Relaxed surfaces of SnPtS3 (R-3)

Miller indices refer to the conventional cell with roughly a = 6.2 Å, c = 19.8 Å. A slab's termination, or an adsorbate's site, needn't be the most stable one. Unless it was free, the lattice is the bulk crystal's, which may come from another functional.

A (10-17) slab (10 Pt, 30 S and 10 Sn atoms), relaxed in r2SCAN+rVV10:
50
Lattice="6.2399 0 0 -3.1199 14.2272 0 0 0 26.7531" pbc="T T F"
S -0.292 7.374 7.067
S -2.114 10.089 7.3
Pt 3.89 7.907 8.066
S 1.283 11.797 8.147
Sn 0.157 9.511 8.324
S 3.705 5.674 8.685
Sn 0.026 1.071 8.772
Sn -0.071 5.362 8.797
S -1.838 13.033 8.791
Pt 3.228 11.027 9.283
S 2.297 8.792 9.516
S 3.894 0.613 9.721
Pt 0.093 12.597 10.098
S -0.976 10.449 10.426
S 1.147 2.395 10.652
S 2.025 11.768 11.226
S 4.23 3.613 11.281
Sn 3.052 5.957 11.304
Pt 3.091 1.561 11.76
S 0.646 5.37 12.088
S -0.712 13.546 12.127
Pt -0.07 3.16 12.584
S 4.395 7.3 13.102
Sn 3.13 13.149 13.139
S 4.981 1.181 13.16
S 1.259 8.398 13.594
Sn -0.01 10.656 13.614
S 1.845 2.278 13.651
Pt 0.07 6.418 14.169
S 3.832 10.26 14.626
S -0.646 4.209 14.665
Pt 3.149 8.018 14.993
Sn 3.188 3.621 15.449
S 2.01 5.965 15.472
S 1.095 12.037 15.527
S -1.147 7.184 16.102
S -2.144 13.357 16.327
Pt 3.027 11.209 16.655
S 2.346 8.965 17.032
S 3.943 0.787 17.237
Pt -0.108 12.779 17.47
Sn 0.071 4.217 17.956
Sn -0.026 8.508 17.981
S -1.282 10.773 17.962
S 2.535 3.905 18.068
Sn 6.083 0.067 18.429
S 1.837 12.009 18.606
Pt 2.35 1.672 18.687
S -1.006 13.717 19.453
S 0.292 2.204 19.686
